Relaxed structures from a DFT study of these cases:
- a 2-atom Cu cluster on Si(100)-(2×1), with one H on each dimer atom
- a single Cu adatom on Si(100)-(2×1), with one H on each dimer atom
- a 3-atom Cu cluster on Si(100)-(2×1), with one H on each dimer atom
- a 4-atom Cu cluster on Si(100)-(2×1), with one H on each dimer atom
- a 5-atom Cu cluster on Si(100)-(2×1), with one H on each dimer atom
- a 6-atom Cu cluster on Si(100)-(2×1), with one H on each dimer atom

They can include metastable forms and reference structures, such as a clean host or a free molecule. Learned potentials proposed many of the starting structures, and made any amorphous part.

A slab (Cu5H24Si56, net moment 1 μB), relaxed in r2SCAN+rVV10 with the first 32 atoms held:
85
Lattice="10.8715 0 0 0 10.8715 0 0 0 28.8" pbc="T T F"
H 0.804 0.807 2.006
H 6.238 0.805 2
H 1.911 1.913 2.006
H 7.349 1.916 2
H 3.522 3.525 2.006
H 8.956 3.523 2
H 4.629 4.631 2.006
H 10.066 4.633 2
H 0.802 6.241 2
H 6.24 6.243 2.006
H 7.347 7.349 2.006
H 1.913 7.351 2
H 3.52 8.959 2
H 8.958 8.961 2.006
H 4.631 10.069 2
H 10.064 10.067 2.006
Si -0.001 0.001 2.928
Si 5.434 0.001 2.928
Si 2.716 2.719 2.928
Si 8.152 2.719 2.928
Si -0.001 5.437 2.928
Si 5.434 5.437 2.928
Si 2.716 8.155 2.928
Si 8.152 8.155 2.928
Si 4.076 1.36 4.287
Si 9.511 1.36 4.287
Si 1.358 4.078 4.287
Si 6.793 4.078 4.287
Si 4.076 6.796 4.287
Si 9.511 6.796 4.287
Si 1.358 9.514 4.287
Si 6.793 9.514 4.287
Si 8.131 0.026 5.649
Si 10.851 2.743 5.636
Si 8.171 5.423 5.637
Si 2.708 5.453 5.637
Si 0.02 8.136 5.635
Si 5.401 8.174 5.645
Si 2.736 10.843 5.646
Si 5.458 2.697 5.654
Si 1.363 1.367 6.913
Si 4.089 4.088 6.944
Si 6.787 6.797 6.917
Si 9.525 9.524 6.926
Si 1.374 6.801 7.04
Si 6.792 1.356 7.096
Si 9.511 4.086 7.062
Si 4.054 9.493 7.098
Si 0.018 0.011 8.241
Si 2.728 2.712 8.239
Si 8.129 8.182 8.219
Si 5.464 5.435 8.271
Si 0.023 5.458 8.418
Si 8.174 2.741 8.467
Si 2.692 8.113 8.51
Si 5.408 10.85 8.475
Si 9.598 1.322 9.704
Si 3.998 1.405 9.727
Si 6.83 9.435 9.729
Si 1.468 3.963 9.797
Si 6.767 4.144 9.758
Si 4.217 6.681 9.836
Si 9.395 6.936 9.76
Si 1.259 9.608 9.804
Cu 0.425 5.908 10.632
Cu 2.257 7.587 10.818
Si 10.212 8.842 10.929
Si 8.526 10.514 10.927
Si 2.22 0.505 10.994
Si 0.507 2.187 10.988
Si 5.033 3.111 10.963
Si 3.343 4.811 10.994
Si 7.689 5.936 11.006
Si 5.978 7.648 11.035
H 8.12 0.055 12.303
H 5.44 2.683 12.335
H 2.619 0.128 12.382
H 0.103 2.579 12.372
H 8.284 5.529 12.38
H 5.596 8.052 12.42
Cu 1.807 5.704 12.511
Cu 0.485 7.554 12.452
H 3.128 4.808 12.619
H 10.263 8.693 12.565
Cu 10.149 5.488 12.656

A slab (Cu5H24Si56, net moment 1 μB), relaxed in r2SCAN+rVV10 with the first 32 atoms held:
85
Lattice="10.8715 0 0 0 10.8715 0 0 0 28.8" pbc="T T F"
H 0.804 0.807 2.006
H 6.238 0.805 2
H 1.911 1.913 2.006
H 7.349 1.916 2
H 3.522 3.525 2.006
H 8.956 3.523 2
H 4.629 4.631 2.006
H 10.066 4.633 2
H 0.802 6.241 2
H 6.24 6.243 2.006
H 7.347 7.349 2.006
H 1.913 7.351 2
H 3.52 8.959 2
H 8.958 8.961 2.006
H 4.631 10.069 2
H 10.064 10.067 2.006
Si -0.001 0.001 2.928
Si 5.434 0.001 2.928
Si 2.716 2.719 2.928
Si 8.152 2.719 2.928
Si -0.001 5.437 2.928
Si 5.434 5.437 2.928
Si 2.716 8.155 2.928
Si 8.152 8.155 2.928
Si 4.076 1.36 4.287
Si 9.511 1.36 4.287
Si 1.358 4.078 4.287
Si 6.793 4.078 4.287
Si 4.076 6.796 4.287
Si 9.511 6.796 4.287
Si 1.358 9.514 4.287
Si 6.793 9.514 4.287
Si 8.147 0.012 5.634
Si 5.455 2.702 5.639
Si 10.843 2.737 5.636
Si 2.696 5.464 5.641
Si 2.734 10.856 5.642
Si 8.163 5.423 5.65
Si 0.019 8.132 5.651
Si 5.42 8.166 5.651
Si 1.341 1.359 6.922
Si 4.075 4.085 6.922
Si 9.509 9.507 6.944
Si 6.815 1.355 7.037
Si 6.789 6.79 6.964
Si 9.504 4.072 7.063
Si 1.357 6.793 7.084
Si 4.082 9.52 7.065
Si 2.675 2.759 8.21
Si 5.422 5.416 8.285
Si 8.141 8.171 8.28
Si 0.013 10.855 8.261
Si 5.445 0.032 8.432
Si 8.147 2.704 8.456
Si 10.856 5.414 8.461
Si 2.738 8.155 8.464
Si 4.055 1.543 9.616
Si 1.422 4.024 9.726
Si 4.128 6.721 9.739
Si 9.458 6.854 9.714
Si 1.329 9.569 9.741
Si 9.649 1.3 9.793
Si 6.67 4.077 9.81
Si 6.831 9.489 9.769
Cu 7.646 2.035 10.779
Si 2.286 0.538 10.857
Si 7.616 6.018 10.885
Si 10.445 8.578 10.95
Si 0.579 2.224 10.985
Si 3.169 4.962 10.967
Si 5.902 7.68 10.954
Si 8.773 10.295 10.954
Si 4.812 3.237 11.18
Cu 6.635 10.832 11.831
Cu 4.415 0.945 11.866
Cu 7.213 4.114 12.149
H 2.896 0.197 12.281
H 2.702 5.419 12.311
H 10.801 8.204 12.35
H 0.227 2.568 12.392
H 7.946 5.614 12.393
H 5.563 8.003 12.374
H 8.361 10.498 12.43
Cu 6.204 2.141 12.749
H 7.295 3.154 13.453

A slab (Cu5H24Si56, net moment 1 μB), relaxed in PBEsol with the first 32 atoms held:
85
Lattice="10.8715 0 0 0 10.8715 0 0 0 28.8" pbc="T T F"
H 0.804 0.807 2.006
H 6.238 0.805 2
H 1.911 1.913 2.006
H 7.349 1.916 2
H 3.522 3.525 2.006
H 8.956 3.523 2
H 4.629 4.631 2.006
H 10.066 4.633 2
H 0.802 6.241 2
H 6.24 6.243 2.006
H 7.347 7.349 2.006
H 1.913 7.351 2
H 3.52 8.959 2
H 8.958 8.961 2.006
H 4.631 10.069 2
H 10.064 10.067 2.006
Si -0.001 0.001 2.928
Si 5.434 0.001 2.928
Si 2.716 2.719 2.928
Si 8.152 2.719 2.928
Si -0.001 5.437 2.928
Si 5.434 5.437 2.928
Si 2.716 8.155 2.928
Si 8.152 8.155 2.928
Si 4.076 1.36 4.287
Si 9.511 1.36 4.287
Si 1.358 4.078 4.287
Si 6.793 4.078 4.287
Si 4.076 6.796 4.287
Si 9.511 6.796 4.287
Si 1.358 9.514 4.287
Si 6.793 9.514 4.287
Si 8.124 0.024 5.638
Si 5.451 2.705 5.647
Si 10.85 2.741 5.642
Si 8.175 5.415 5.648
Si 2.704 5.458 5.639
Si 0.008 8.14 5.626
Si 5.429 8.162 5.634
Si 2.74 10.848 5.638
Si 1.37 1.369 6.918
Si 4.103 4.116 6.944
Si 6.813 6.807 6.941
Si 9.503 9.513 6.911
Si 1.348 6.798 7.033
Si 4.081 9.493 7.041
Si 6.777 1.35 7.069
Si 9.51 4.072 7.078
Si 10.847 0.021 8.211
Si 2.737 2.734 8.231
Si 5.457 5.474 8.291
Si 8.172 8.165 8.265
Si 0.025 5.435 8.446
Si 2.718 8.133 8.411
Si 5.436 10.824 8.447
Si 8.14 2.705 8.459
Si 1.303 9.581 9.647
Si 9.552 1.275 9.707
Si 4.018 1.384 9.694
Si 1.422 3.991 9.702
Si 6.756 4.15 9.728
Si 4.058 6.692 9.734
Si 9.473 6.84 9.707
Si 6.848 9.421 9.757
Si 2.136 0.558 10.867
Si 0.446 2.238 10.897
Si 4.925 3.24 10.877
Si 10.356 8.666 10.88
Si 3.182 4.888 10.954
Si 7.754 5.874 10.973
Si 8.65 10.366 10.955
Si 6.151 7.61 11.171
Cu 3.949 7.867 11.687
Cu 5.092 1.06 11.837
Cu 1.707 8.661 11.804
Cu 5.937 9.713 12.069
Cu 3.578 10.123 12.205
H 0.106 2.594 12.319
H 5.345 2.689 12.321
H 8.198 5.442 12.343
H 0.091 8.283 12.31
H 2.853 5.225 12.386
H 8.369 10.741 12.391
H 2.406 0.39 12.454
H 6.836 8.351 12.506

A slab (Cu5H24Si56, net moment 1 μB), relaxed in rev-vdW-DF2 with the first 32 atoms held:
85
Lattice="10.8715 0 0 0 10.8715 0 0 0 28.8" pbc="T T F"
H 0.804 0.807 2.006
H 6.238 0.805 2
H 1.911 1.913 2.006
H 7.349 1.916 2
H 3.522 3.525 2.006
H 8.956 3.523 2
H 4.629 4.631 2.006
H 10.066 4.633 2
H 0.802 6.241 2
H 6.24 6.243 2.006
H 7.347 7.349 2.006
H 1.913 7.351 2
H 3.52 8.959 2
H 8.958 8.961 2.006
H 4.631 10.069 2
H 10.064 10.067 2.006
Si -0.001 0.001 2.928
Si 5.434 0.001 2.928
Si 2.716 2.719 2.928
Si 8.152 2.719 2.928
Si -0.001 5.437 2.928
Si 5.434 5.437 2.928
Si 2.716 8.155 2.928
Si 8.152 8.155 2.928
Si 4.076 1.36 4.287
Si 9.511 1.36 4.287
Si 1.358 4.078 4.287
Si 6.793 4.078 4.287
Si 4.076 6.796 4.287
Si 9.511 6.796 4.287
Si 1.358 9.514 4.287
Si 6.793 9.514 4.287
Si 0.004 8.143 5.636
Si 8.125 0.023 5.656
Si 5.451 2.702 5.664
Si 10.853 2.738 5.655
Si 8.17 5.419 5.659
Si 2.708 5.455 5.652
Si 5.425 8.167 5.651
Si 2.744 10.848 5.652
Si 1.375 1.365 6.943
Si 9.504 9.512 6.942
Si 4.106 4.112 6.973
Si 1.348 6.806 7.047
Si 6.807 6.809 6.966
Si 6.771 1.339 7.106
Si 9.508 4.074 7.093
Si 4.081 9.498 7.08
Si 10.864 0.01 8.25
Si 2.743 2.726 8.271
Si 5.449 5.488 8.334
Si 8.165 8.162 8.303
Si 2.707 8.137 8.45
Si 8.134 2.712 8.489
Si 0.03 5.438 8.464
Si 5.44 10.81 8.524
Si 9.561 1.288 9.733
Si 1.425 4.003 9.738
Si 9.485 6.838 9.741
Si 1.314 9.583 9.732
Si 4.027 1.397 9.774
Si 6.758 4.165 9.776
Si 4.064 6.727 9.786
Si 6.864 9.399 9.845
Si 2.133 0.579 10.941
Si 10.361 8.66 10.943
Si 0.431 2.268 10.952
Si 4.93 3.261 10.952
Si 3.174 4.916 11.006
Si 7.803 5.854 11.05
Si 8.671 10.391 11.006
Si 6.238 7.628 11.354
Cu 4.018 7.834 11.808
Cu 1.737 8.543 11.936
Cu 5.113 1.065 12.012
Cu 5.947 9.718 12.328
H 0.073 2.633 12.366
H 5.343 2.763 12.4
H 2.825 5.228 12.437
H 8.294 5.366 12.384
H 0.032 8.254 12.372
Cu 3.565 10.099 12.36
H 8.415 10.787 12.436
H 2.354 0.39 12.513
H 6.992 8.387 12.631

A slab (Cu5H24Si56, net moment 1 μB), relaxed in PBEsol with the first 32 atoms held:
85
Lattice="10.8715 0 0 0 10.8715 0 0 0 28.8" pbc="T T F"
H 0.804 0.807 2.006
H 6.238 0.805 2
H 1.911 1.913 2.006
H 7.349 1.916 2
H 3.522 3.525 2.006
H 8.956 3.523 2
H 4.629 4.631 2.006
H 10.066 4.633 2
H 0.802 6.241 2
H 6.24 6.243 2.006
H 7.347 7.349 2.006
H 1.913 7.351 2
H 3.52 8.959 2
H 8.958 8.961 2.006
H 4.631 10.069 2
H 10.064 10.067 2.006
Si -0.001 0.001 2.928
Si 5.434 0.001 2.928
Si 2.716 2.719 2.928
Si 8.152 2.719 2.928
Si -0.001 5.437 2.928
Si 5.434 5.437 2.928
Si 2.716 8.155 2.928
Si 8.152 8.155 2.928
Si 4.076 1.36 4.287
Si 9.511 1.36 4.287
Si 1.358 4.078 4.287
Si 6.793 4.078 4.287
Si 4.076 6.796 4.287
Si 9.511 6.796 4.287
Si 1.358 9.514 4.287
Si 6.793 9.514 4.287
Si 8.128 0.024 5.646
Si 5.457 2.695 5.646
Si 10.851 2.749 5.64
Si 8.182 5.418 5.64
Si 2.699 5.455 5.634
Si 0.017 8.137 5.633
Si 5.407 8.174 5.635
Si 2.736 10.845 5.635
Si 1.355 1.355 6.905
Si 4.067 4.071 6.924
Si 6.789 6.793 6.905
Si 9.505 9.505 6.924
Si 1.36 6.798 7.04
Si 6.791 1.357 7.086
Si 9.524 4.09 7.085
Si 4.059 9.498 7.066
Si 10.854 0.013 8.225
Si 2.712 2.7 8.229
Si 5.447 5.421 8.225
Si 8.133 8.151 8.229
Si 8.169 2.736 8.458
Si 0.03 5.468 8.469
Si 2.693 8.131 8.454
Si 5.408 10.846 8.452
Si 9.584 1.319 9.709
Si 3.991 1.392 9.705
Si 6.753 4.151 9.709
Si 6.825 9.429 9.705
Si 1.463 3.958 9.777
Si 4.189 6.672 9.779
Si 9.391 6.901 9.776
Si 1.234 9.627 9.78
Cu 0.54 5.979 10.726
Cu 2.335 7.773 10.73
Si 5.047 3.093 10.914
Si 3.358 4.761 10.922
Si 10.194 8.795 10.923
Si 8.526 10.485 10.914
Si 2.2 0.524 10.973
Si 0.494 2.204 10.976
Si 7.638 5.932 10.976
Si 5.957 7.639 10.973
H 8.125 0.017 12.307
H 5.449 2.692 12.308
H 2.595 0.102 12.372
H 0.1 2.598 12.373
H 8.032 5.538 12.373
Cu 2.271 6.086 12.449
Cu 0.649 7.71 12.45
H 5.536 8.034 12.372
H 3.319 4.905 12.582
H 10.337 8.756 12.583
Cu 2.899 8.336 12.975

A slab (Cu5H24Si56, net moment 1 μB), relaxed in rev-vdW-DF2 with the first 32 atoms held:
85
Lattice="10.8715 0 0 0 10.8715 0 0 0 28.8" pbc="T T F"
H 0.804 0.807 2.006
H 6.238 0.805 2
H 1.911 1.913 2.006
H 7.349 1.916 2
H 3.522 3.525 2.006
H 8.956 3.523 2
H 4.629 4.631 2.006
H 10.066 4.633 2
H 0.802 6.241 2
H 6.24 6.243 2.006
H 7.347 7.349 2.006
H 1.913 7.351 2
H 3.52 8.959 2
H 8.958 8.961 2.006
H 4.631 10.069 2
H 10.064 10.067 2.006
Si -0.001 0.001 2.928
Si 5.434 0.001 2.928
Si 2.716 2.719 2.928
Si 8.152 2.719 2.928
Si -0.001 5.437 2.928
Si 5.434 5.437 2.928
Si 2.716 8.155 2.928
Si 8.152 8.155 2.928
Si 4.076 1.36 4.287
Si 9.511 1.36 4.287
Si 1.358 4.078 4.287
Si 6.793 4.078 4.287
Si 4.076 6.796 4.287
Si 9.511 6.796 4.287
Si 1.358 9.514 4.287
Si 6.793 9.514 4.287
Si 5.405 8.173 5.649
Si 2.735 10.843 5.649
Si 8.13 0.022 5.658
Si 5.456 2.697 5.658
Si 10.853 2.747 5.653
Si 8.18 5.42 5.653
Si 2.698 5.458 5.651
Si 0.02 8.136 5.651
Si 1.354 1.352 6.93
Si 4.07 4.075 6.948
Si 6.785 6.792 6.93
Si 9.508 9.508 6.948
Si 6.789 1.355 7.104
Si 9.528 4.095 7.104
Si 1.363 6.801 7.081
Si 4.05 9.488 7.096
Si 10.858 0.011 8.268
Si 2.719 2.695 8.258
Si 5.444 5.425 8.268
Si 8.128 8.157 8.258
Si 8.171 2.738 8.48
Si 0.032 5.47 8.513
Si 2.688 8.126 8.532
Si 5.402 10.84 8.479
Si 9.579 1.326 9.75
Si 3.993 1.385 9.747
Si 6.76 4.146 9.75
Si 6.819 9.431 9.748
Si 1.475 3.955 9.818
Si 9.388 6.914 9.818
Si 4.188 6.668 9.852
Si 1.23 9.626 9.851
Cu 0.489 5.928 10.846
Cu 2.314 7.752 10.875
Si 2.202 0.531 11.043
Si 0.485 2.217 11.034
Si 5.067 3.074 10.971
Si 3.366 4.749 11.001
Si 7.651 5.923 11.034
Si 5.965 7.64 11.043
Si 10.183 8.804 11.001
Si 8.508 10.505 10.971
H 2.609 0.146 12.439
H 8.089 0.051 12.353
H 0.084 2.623 12.423
H 5.485 2.654 12.353
H 8.057 5.522 12.423
H 5.579 8.047 12.44
Cu 2.203 6.006 12.601
Cu 0.57 7.642 12.602
H 3.326 4.864 12.65
H 10.299 8.763 12.65
Cu 2.833 8.267 13.194

A slab (Cu6H24Si56), relaxed in r2SCAN+rVV10 with the first 32 atoms held:
86
Lattice="10.8715 0 0 0 10.8715 0 0 0 28.8" pbc="T T F"
H 0.804 0.807 2.006
H 6.238 0.805 2
H 1.911 1.913 2.006
H 7.349 1.916 2
H 3.522 3.525 2.006
H 8.956 3.523 2
H 4.629 4.631 2.006
H 10.066 4.633 2
H 0.802 6.241 2
H 6.24 6.243 2.006
H 7.347 7.349 2.006
H 1.913 7.351 2
H 3.52 8.959 2
H 8.958 8.961 2.006
H 4.631 10.069 2
H 10.064 10.067 2.006
Si -0.001 0.001 2.928
Si 5.434 0.001 2.928
Si 2.716 2.719 2.928
Si 8.152 2.719 2.928
Si -0.001 5.437 2.928
Si 5.434 5.437 2.928
Si 2.716 8.155 2.928
Si 8.152 8.155 2.928
Si 4.076 1.36 4.287
Si 9.511 1.36 4.287
Si 1.358 4.078 4.287
Si 6.793 4.078 4.287
Si 4.076 6.796 4.287
Si 9.511 6.796 4.287
Si 1.358 9.514 4.287
Si 6.793 9.514 4.287
Si 8.131 0.016 5.641
Si 5.442 2.708 5.641
Si 10.863 2.73 5.64
Si 8.173 5.422 5.641
Si 2.696 5.473 5.644
Si 0.02 8.146 5.638
Si 5.414 8.163 5.638
Si 2.738 10.836 5.644
Si 1.358 1.339 6.927
Si 4.075 4.099 6.928
Si 6.788 6.792 6.931
Si 9.517 9.518 6.93
Si 6.779 1.355 7.052
Si 9.526 4.083 7.051
Si 1.38 6.845 7.068
Si 4.054 9.464 7.069
Si 2.716 2.719 8.218
Si 8.152 8.155 8.235
Si 10.862 0 8.276
Si 5.443 5.439 8.278
Si 8.153 2.719 8.41
Si 0.022 5.483 8.428
Si 5.411 10.826 8.428
Si 2.717 8.154 8.559
Si 9.542 1.331 9.689
Si 4 1.404 9.727
Si 1.433 4.035 9.727
Si 6.764 4.107 9.688
Si 4.135 6.677 9.829
Si 9.419 6.867 9.764
Si 6.887 9.443 9.765
Si 1.298 9.632 9.825
Cu 0.637 6.169 10.689
Cu 4.798 10.147 10.691
Si 2.095 0.723 10.918
Si 0.363 2.355 10.923
Si 5.072 3.081 10.924
Si 3.34 4.712 10.918
Si 7.702 5.826 10.964
Si 6.066 7.587 10.96
Si 10.242 8.722 10.96
Si 8.605 10.482 10.964
Cu 3.976 8.059 11.861
Cu 1.459 8.258 11.866
H 5.446 2.692 12.314
H 10.861 2.743 12.315
Cu 2.414 6.243 12.293
Cu 3.026 10.073 12.3
H 8.097 5.446 12.351
H 5.642 7.771 12.45
H 8.212 10.862 12.351
H 2.277 0.618 12.522
H 3.153 4.821 12.521
H 10.668 8.55 12.451

A slab (Cu6H24Si56), relaxed in r2SCAN+rVV10 with the first 32 atoms held:
86
Lattice="10.8715 0 0 0 10.8715 0 0 0 28.8" pbc="T T F"
H 0.804 0.807 2.006
H 6.238 0.805 2
H 1.911 1.913 2.006
H 7.349 1.916 2
H 3.522 3.525 2.006
H 8.956 3.523 2
H 4.629 4.631 2.006
H 10.066 4.633 2
H 0.802 6.241 2
H 6.24 6.243 2.006
H 7.347 7.349 2.006
H 1.913 7.351 2
H 3.52 8.959 2
H 8.958 8.961 2.006
H 4.631 10.069 2
H 10.064 10.067 2.006
Si -0.001 0.001 2.928
Si 5.434 0.001 2.928
Si 2.716 2.719 2.928
Si 8.152 2.719 2.928
Si -0.001 5.437 2.928
Si 5.434 5.437 2.928
Si 2.716 8.155 2.928
Si 8.152 8.155 2.928
Si 4.076 1.36 4.287
Si 9.511 1.36 4.287
Si 1.358 4.078 4.287
Si 6.793 4.078 4.287
Si 4.076 6.796 4.287
Si 9.511 6.796 4.287
Si 1.358 9.514 4.287
Si 6.793 9.514 4.287
Si 8.133 0.017 5.642
Si 5.449 2.697 5.645
Si 10.855 2.742 5.644
Si 2.709 5.443 5.642
Si 8.168 5.426 5.641
Si 0.029 8.137 5.641
Si 2.721 10.86 5.64
Si 5.415 8.174 5.651
Si 1.363 1.374 6.945
Si 6.803 6.804 6.945
Si 9.524 9.52 6.926
Si 4.077 4.065 6.951
Si 1.383 6.8 7.05
Si 6.781 1.348 7.063
Si 9.525 4.101 7.053
Si 4.038 9.506 7.057
Si 10.825 0.055 8.263
Si 2.718 2.711 8.301
Si 5.43 5.446 8.263
Si 8.2 8.149 8.262
Si 8.13 2.751 8.422
Si 5.395 10.853 8.443
Si 0.032 5.476 8.465
Si 2.703 8.147 8.508
Si 9.516 1.368 9.709
Si 1.427 4.078 9.739
Si 6.742 4.145 9.704
Si 6.836 9.443 9.684
Si 1.216 9.579 9.729
Si 4.06 1.416 9.795
Si 4.163 6.758 9.782
Si 9.514 6.88 9.773
Cu 1.069 6.981 10.349
Si 2.021 0.648 10.884
Si 0.376 2.367 10.939
Si 3.25 4.895 10.944
Si 7.766 5.855 10.939
Si 6.084 7.554 10.901
Si 8.587 10.462 10.912
Si 5.005 3.22 10.986
Si 10.302 8.733 11.05
Cu 2.249 9.241 11.801
Cu 6.346 10.442 11.821
Cu 4.084 0.201 11.855
Cu 2.916 7.007 11.892
Cu 4.567 8.789 12.196
H 7.959 0.035 12.293
H 0.022 2.703 12.349
H 8.106 5.477 12.342
H 2.372 0.279 12.412
H 5.399 2.865 12.384
H 2.981 5.341 12.426
H 5.87 7.793 12.463
H 10.546 8.499 12.506

A slab (Cu6H24Si56), relaxed in r2SCAN+rVV10 with the first 32 atoms held:
86
Lattice="10.8715 0 0 0 10.8715 0 0 0 28.8" pbc="T T F"
H 0.804 0.807 2.006
H 6.238 0.805 2
H 1.911 1.913 2.006
H 7.349 1.916 2
H 3.522 3.525 2.006
H 8.956 3.523 2
H 4.629 4.631 2.006
H 10.066 4.633 2
H 0.802 6.241 2
H 6.24 6.243 2.006
H 7.347 7.349 2.006
H 1.913 7.351 2
H 3.52 8.959 2
H 8.958 8.961 2.006
H 4.631 10.069 2
H 10.064 10.067 2.006
Si -0.001 0.001 2.928
Si 5.434 0.001 2.928
Si 2.716 2.719 2.928
Si 8.152 2.719 2.928
Si -0.001 5.437 2.928
Si 5.434 5.437 2.928
Si 2.716 8.155 2.928
Si 8.152 8.155 2.928
Si 4.076 1.36 4.287
Si 9.511 1.36 4.287
Si 1.358 4.078 4.287
Si 6.793 4.078 4.287
Si 4.076 6.796 4.287
Si 9.511 6.796 4.287
Si 1.358 9.514 4.287
Si 6.793 9.514 4.287
Si 8.136 0.026 5.642
Si 5.463 2.699 5.641
Si 10.852 2.74 5.643
Si 8.172 5.421 5.645
Si 2.685 5.457 5.641
Si 0.016 8.126 5.641
Si 2.74 10.846 5.647
Si 5.417 8.173 5.652
Si 1.356 1.354 6.924
Si 4.071 4.075 6.9
Si 6.806 6.806 6.938
Si 9.502 9.502 6.907
Si 6.795 1.359 7.085
Si 9.526 4.093 7.063
Si 1.323 6.765 7.081
Si 4.069 9.502 7.086
Si 2.752 2.688 8.227
Si 5.403 5.452 8.216
Si 10.869 10.845 8.221
Si 8.166 8.167 8.263
Si 5.443 0.002 8.471
Si 8.172 2.747 8.46
Si 10.849 5.398 8.535
Si 2.689 8.117 8.46
Si 4.036 1.422 9.72
Si 1.491 3.965 9.75
Si 6.64 4.176 9.745
Si 4.113 6.712 9.722
Si 6.852 9.452 9.712
Si 1.298 9.569 9.708
Si 9.611 1.247 9.751
Si 9.425 6.814 9.825
Cu 8.566 3.21 10.754
Si 2.292 0.436 10.929
Si 5.843 7.723 10.935
Si 10.337 8.732 10.922
Si 0.56 2.119 10.957
Si 4.913 3.207 10.985
Cu 10.554 4.697 11.022
Si 3.233 4.926 10.99
Si 7.518 5.998 10.958
Si 8.611 10.387 10.97
Cu 10.331 6.753 12.162
H 2.681 0.026 12.312
H 5.448 8.121 12.318
H 5.331 2.822 12.364
H 2.835 5.317 12.375
H 10.732 8.364 12.424
H 8.267 10.759 12.372
H 0.483 2.038 12.603
Cu 10.04 2.932 12.647
Cu 8.688 4.815 12.584
H 7.567 5.935 12.604
Cu 10.768 4.961 13.653

A slab (Cu6H24Si56), relaxed in r2SCAN+rVV10 with the first 32 atoms held:
86
Lattice="10.8715 0 0 0 10.8715 0 0 0 28.8" pbc="T T F"
H 0.804 0.807 2.006
H 6.238 0.805 2
H 1.911 1.913 2.006
H 7.349 1.916 2
H 3.522 3.525 2.006
H 8.956 3.523 2
H 4.629 4.631 2.006
H 10.066 4.633 2
H 0.802 6.241 2
H 6.24 6.243 2.006
H 7.347 7.349 2.006
H 1.913 7.351 2
H 3.52 8.959 2
H 8.958 8.961 2.006
H 4.631 10.069 2
H 10.064 10.067 2.006
Si -0.001 0.001 2.928
Si 5.434 0.001 2.928
Si 2.716 2.719 2.928
Si 8.152 2.719 2.928
Si -0.001 5.437 2.928
Si 5.434 5.437 2.928
Si 2.716 8.155 2.928
Si 8.152 8.155 2.928
Si 4.076 1.36 4.287
Si 9.511 1.36 4.287
Si 1.358 4.078 4.287
Si 6.793 4.078 4.287
Si 4.076 6.796 4.287
Si 9.511 6.796 4.287
Si 1.358 9.514 4.287
Si 6.793 9.514 4.287
Si 8.132 0.033 5.642
Si 5.467 2.699 5.642
Si 10.851 2.738 5.646
Si 8.171 5.418 5.646
Si 2.685 5.457 5.642
Si 0.019 8.123 5.642
Si 5.411 8.178 5.651
Si 2.74 10.85 5.651
Si 1.36 1.358 6.931
Si 4.075 4.078 6.899
Si 6.791 6.798 6.932
Si 9.511 9.514 6.899
Si 6.807 1.374 7.092
Si 9.511 4.078 7.07
Si 1.344 6.782 7.092
Si 4.075 9.514 7.095
Si 2.749 2.709 8.229
Si 5.402 5.447 8.229
Si 8.142 8.188 8.229
Si 0.009 10.84 8.229
Si 5.453 0.02 8.478
Si 8.18 2.746 8.501
Si 10.843 5.41 8.501
Si 2.698 8.136 8.478
Si 4.032 1.433 9.728
Si 4.119 6.722 9.728
Si 6.867 9.47 9.729
Si 1.284 9.557 9.728
Si 9.626 1.236 9.762
Si 1.481 3.963 9.762
Si 6.669 4.192 9.761
Si 9.396 6.92 9.761
Cu 8.632 3.2 10.787
Cu 10.388 4.958 10.786
Si 2.293 0.424 10.934
Si 0.587 2.131 10.939
Si 7.565 6.024 10.939
Si 5.858 7.731 10.935
Si 4.923 3.222 10.989
Si 3.227 4.933 10.989
Si 10.367 8.666 10.99
Si 8.656 10.362 10.99
H 2.695 0.022 12.316
H 5.456 8.132 12.317
H 5.349 2.827 12.371
H 2.802 5.327 12.371
H 10.761 8.239 12.371
H 8.261 10.788 12.371
H 0.561 2.158 12.591
Cu 10.319 3.272 12.586
Cu 8.704 4.884 12.588
H 7.591 5.997 12.592
Cu 8.075 2.638 13.073
Cu 0.077 5.517 13.073
